Relaxed structures from a DFT study of one K atom on free-standing pristine monolayer GaSe

They can include metastable forms and reference structures, such as a clean host or a free molecule. Learned potentials proposed many of the starting structures, and made any amorphous part.

A slab (Ga32KSe32, net moment 1 μB), relaxed in r2SCAN+rVV10:
65
Lattice="15.0029 0 0 -7.5014 12.9929 0 0 0 19" pbc="T T F"
Se 1.881 1.087 5.932
Se 5.635 1.079 5.941
Se 9.366 1.08 5.943
Se 13.12 1.086 5.93
Se -0.001 4.346 5.933
Se 3.751 4.341 5.943
Se 11.248 4.341 5.942
Se -1.877 7.579 5.95
Se 1.875 7.579 5.949
Se 5.617 7.573 5.942
Se 9.384 7.573 5.94
Se -3.739 10.821 5.934
Se 3.737 10.82 5.934
Se 7.501 10.82 5.933
Se 7.499 4.331 5.955
Se -0.001 10.828 5.951
Ga -0.001 2.173 7.054
Ga 3.761 2.171 7.088
Ga 7.499 2.164 7.105
Ga 11.242 2.171 7.087
Ga -1.879 5.416 7.098
Ga 1.876 5.417 7.098
Ga 5.624 5.415 7.107
Ga 9.376 5.415 7.104
Ga 7.501 8.65 7.087
Ga -3.751 8.659 7.097
Ga -0.001 8.662 7.109
Ga 3.748 8.659 7.098
Ga -5.62 11.907 7.058
Ga -1.873 11.911 7.099
Ga 1.871 11.911 7.1
Ga 5.618 11.907 7.055
Ga -0.001 2.191 9.485
Ga 3.8 2.196 9.53
Ga 7.5 2.164 9.542
Ga 11.198 2.196 9.529
Ga -1.887 5.421 9.535
Ga 1.883 5.42 9.534
Ga 5.622 5.416 9.544
Ga 9.377 5.415 9.541
Ga 7.499 8.603 9.529
Ga -3.751 8.651 9.534
Ga -0.002 8.663 9.545
Ga 3.749 8.651 9.534
Ga -5.607 11.899 9.489
Ga -1.867 11.915 9.536
Ga 1.863 11.915 9.537
Ga 5.603 11.898 9.486
Se 1.876 1.085 10.644
Se 13.122 1.085 10.64
Se 7.499 10.824 10.644
Se 5.632 1.08 10.71
Se 9.367 1.08 10.711
Se -0.002 4.325 10.689
Se 3.749 4.34 10.711
Se 7.499 4.332 10.699
Se 11.249 4.341 10.71
Se -1.88 7.577 10.705
Se 1.878 7.577 10.704
Se 5.618 7.575 10.711
Se 9.382 7.575 10.709
Se -3.758 10.83 10.689
Se -0.002 10.832 10.706
Se 3.755 10.83 10.689
K 14.997 0.003 13.07

A slab (Ga32KSe32, net moment 1 μB), relaxed in r2SCAN+rVV10:
65
Lattice="15.0029 0 0 -7.5014 12.9929 0 0 0 19" pbc="T T F"
Se 1.891 1.06 5.916
Se 5.633 1.068 5.935
Se 9.367 1.068 5.936
Se 13.108 1.06 5.915
Se -0.002 4.338 5.915
Se 3.757 4.323 5.927
Se 11.242 4.323 5.927
Se -1.878 7.575 5.936
Se 1.875 7.575 5.936
Se 5.625 7.566 5.948
Se 9.375 7.566 5.948
Se -3.745 10.808 5.936
Se -0.002 10.815 5.938
Se 3.742 10.808 5.936
Se 7.499 10.803 5.925
Se 7.5 4.318 5.951
Ga -0.002 2.152 7.004
Ga 3.758 2.158 7.07
Ga 7.5 2.152 7.099
Ga 11.241 2.158 7.07
Ga -1.885 5.406 7.073
Ga 1.882 5.406 7.072
Ga 5.624 5.402 7.103
Ga 9.375 5.402 7.102
Ga -3.752 8.648 7.099
Ga 3.749 8.648 7.099
Ga 7.5 8.648 7.099
Ga -0.002 8.653 7.09
Ga -5.627 11.886 7.071
Ga -1.875 11.896 7.092
Ga 1.871 11.897 7.093
Ga 5.624 11.886 7.07
Ga -0.001 2.156 9.427
Ga 3.787 2.176 9.507
Ga 7.5 2.155 9.536
Ga 11.211 2.176 9.506
Ga -1.913 5.421 9.511
Ga 1.91 5.421 9.51
Ga 5.635 5.406 9.542
Ga 9.364 5.406 9.541
Ga -3.754 8.648 9.535
Ga 3.751 8.648 9.536
Ga 7.499 8.638 9.538
Ga -0.002 8.652 9.525
Ga 5.623 11.85 9.508
Ga -5.626 11.85 9.509
Ga -1.877 11.895 9.527
Ga 1.873 11.896 9.529
Se 1.871 1.071 10.621
Se 13.129 1.071 10.619
Se -0.001 4.312 10.631
Se 5.622 1.07 10.693
Se 9.378 1.07 10.694
Se 3.749 4.318 10.699
Se 7.5 4.315 10.704
Se 11.251 4.318 10.699
Se -1.876 7.566 10.694
Se 1.872 7.565 10.693
Se 5.623 7.568 10.702
Se 9.377 7.568 10.701
Se -3.752 10.815 10.697
Se -0.002 10.815 10.691
Se 3.749 10.815 10.697
Se 7.5 10.814 10.698
K -0.003 2.14 13.085

A slab (Ga32KSe32, net moment 1 μB), relaxed in r2SCAN+rVV10:
65
Lattice="15.0029 0 0 -7.5014 12.9929 0 0 0 19" pbc="T T F"
Se 1.842 1.103 5.922
Se 5.601 1.102 5.926
Se 9.36 1.095 5.93
Se 13.085 1.094 5.933
Se 11.221 4.348 5.95
Se -0.03 4.36 5.933
Se 3.72 4.36 5.932
Se 7.474 4.36 5.932
Se -1.895 7.589 5.929
Se 1.844 7.594 5.942
Se 5.598 7.596 5.94
Se 9.337 7.588 5.932
Se -3.78 10.838 5.926
Se -0.02 10.838 5.932
Se 3.722 10.846 5.942
Se 7.459 10.837 5.932
Ga -0.039 2.188 7.081
Ga 3.72 2.186 7.052
Ga 7.485 2.189 7.083
Ga 11.221 2.178 7.096
Ga -1.902 5.434 7.095
Ga 1.841 5.433 7.093
Ga 5.601 5.434 7.09
Ga 9.344 5.433 7.098
Ga -3.78 8.663 7.083
Ga -0.03 8.673 7.09
Ga 3.722 8.678 7.102
Ga 7.471 8.672 7.091
Ga -5.66 11.926 7.051
Ga -1.902 11.925 7.054
Ga 1.851 11.93 7.09
Ga 5.592 11.929 7.093
Ga -0.084 2.214 9.527
Ga 3.72 2.202 9.481
Ga 7.519 2.213 9.528
Ga 11.221 2.176 9.532
Ga -1.901 5.435 9.532
Ga 1.832 5.439 9.529
Ga 5.609 5.439 9.527
Ga 9.342 5.434 9.535
Ga -3.783 8.622 9.528
Ga -0.03 8.664 9.527
Ga 3.719 8.68 9.541
Ga 7.471 8.663 9.527
Ga -5.674 11.918 9.48
Ga -1.889 11.918 9.484
Ga 1.859 11.934 9.526
Ga 5.582 11.935 9.529
Se 1.845 1.1 10.64
Se 5.593 1.099 10.643
Se -3.782 10.848 10.643
Se 9.358 1.094 10.705
Se 13.083 1.095 10.706
Se 3.722 4.342 10.677
Se 11.224 4.347 10.685
Se -0.034 4.363 10.706
Se 7.472 4.363 10.707
Se -1.896 7.589 10.705
Se 1.838 7.593 10.7
Se 5.602 7.592 10.698
Se 9.335 7.588 10.707
Se -0.034 10.847 10.677
Se 7.478 10.846 10.677
Se 3.72 10.853 10.7
K 3.714 0.019 13.078

A slab (Ga32KSe32, net moment 1 μB), relaxed in r2SCAN+rVV10:
65
Lattice="15.0029 0 0 -7.5014 12.9929 0 0 0 19" pbc="T T F"
Se -0.002 4.521 6.944
Se -3.596 10.729 6.94
Se 3.595 10.731 6.942
Se 5.626 1.073 7.119
Se 9.373 1.073 7.118
Se 3.742 4.342 7.122
Se 7.499 4.332 7.135
Se 11.258 4.342 7.123
Se -1.876 7.58 7.137
Se 1.873 7.58 7.137
Se 5.615 7.583 7.124
Se 9.385 7.583 7.124
Se -0.001 10.828 7.136
Se 1.876 1.088 7.227
Se 13.124 1.087 7.227
Se 7.499 10.828 7.237
Ga -0.002 2.493 8.205
Ga -5.333 11.752 8.222
Ga 5.332 11.752 8.223
Ga 3.778 2.185 8.289
Ga 7.5 2.158 8.279
Ga 11.221 2.184 8.288
Ga -1.865 5.425 8.275
Ga 1.862 5.423 8.275
Ga 5.619 5.419 8.286
Ga 9.38 5.419 8.285
Ga 7.5 8.63 8.295
Ga -3.739 8.667 8.274
Ga -0.001 8.662 8.288
Ga 3.737 8.667 8.274
Ga -1.879 11.896 8.271
Ga 1.876 11.898 8.271
K 7.501 12.988 9.5
Ga 3.779 2.182 10.709
Ga 7.5 2.161 10.713
Ga 11.221 2.182 10.709
Ga -1.868 5.42 10.727
Ga 1.864 5.42 10.726
Ga 5.617 5.418 10.72
Ga 9.382 5.418 10.719
Ga 7.5 8.629 10.715
Ga -3.738 8.671 10.726
Ga -0.001 8.662 10.712
Ga 3.736 8.671 10.726
Ga -1.873 11.896 10.722
Ga 1.869 11.897 10.723
Ga -0.001 2.493 10.77
Ga -5.344 11.735 10.792
Ga 5.342 11.736 10.791
Se 1.874 1.084 11.765
Se 13.126 1.083 11.765
Se 7.499 10.822 11.778
Se 5.629 1.072 11.875
Se 9.371 1.073 11.876
Se 3.741 4.337 11.881
Se 7.499 4.331 11.866
Se 11.257 4.337 11.88
Se -1.876 7.579 11.862
Se 1.874 7.579 11.862
Se 5.612 7.583 11.881
Se 9.389 7.583 11.88
Se -0.002 10.827 11.861
Se -0.002 4.505 12.053
Se -3.581 10.738 12.06
Se 3.579 10.739 12.058

A slab (Ga32KSe32, net moment 1 μB), relaxed in r2SCAN+rVV10:
65
Lattice="15.0029 0 0 -7.5014 12.9929 0 0 0 19" pbc="T T F"
Se 3.548 10.729 6.888
Se 0.023 4.386 7.096
Se -3.647 10.755 7.079
Se 5.625 1.069 7.181
Se 9.361 1.081 7.17
Se 13.147 1.137 7.167
Se 3.76 4.326 7.176
Se 7.505 4.341 7.176
Se 11.261 4.337 7.16
Se -1.861 7.55 7.195
Se 1.878 7.55 7.184
Se 5.655 7.594 7.185
Se 9.397 7.587 7.205
Se -0.027 10.807 7.153
Se 7.564 10.813 7.263
Se 1.885 1.024 7.368
Ga 5.355 11.791 8.019
Ga 7.492 2.174 8.334
Ga 11.232 2.161 8.332
Ga 0.008 2.337 8.344
Ga -1.867 5.386 8.335
Ga 1.89 5.399 8.343
Ga 5.63 5.425 8.339
Ga 9.394 5.41 8.336
Ga 0.007 8.657 8.331
Ga 3.752 8.68 8.284
Ga -1.858 11.893 8.335
Ga 1.862 11.898 8.301
Ga 3.795 2.183 8.375
Ga -3.719 8.642 8.359
Ga 7.522 8.642 8.413
Ga -5.356 11.743 8.423
K 7.349 12.745 9.762
Ga 4.513 12.333 10.296
Ga 3.791 8.732 10.731
Ga 3.778 2.185 10.792
Ga 7.475 2.19 10.765
Ga 11.199 2.216 10.757
Ga -0.02 2.389 10.843
Ga -1.863 5.398 10.78
Ga 1.906 5.425 10.781
Ga 9.4 5.422 10.764
Ga 5.636 5.454 10.771
Ga -3.701 8.636 10.809
Ga 0.029 8.658 10.757
Ga 7.567 8.726 10.842
Ga -1.836 11.895 10.778
Ga 1.836 11.913 10.761
Ga -5.364 11.664 10.97
Se 13.079 1.113 11.847
Se 1.882 1.069 11.851
Se 5.634 1.071 11.937
Se 9.333 1.099 11.913
Se 3.772 4.352 11.947
Se 7.505 4.355 11.916
Se 11.256 4.357 11.948
Se -1.821 7.549 11.923
Se 9.431 7.543 11.941
Se 1.927 7.601 11.88
Se 5.632 7.622 11.908
Se 0.011 10.809 11.934
Se 3.695 10.812 11.995
Se 7.689 10.77 12.04
Se 0.029 4.441 12.05
Se -3.514 10.731 12.112
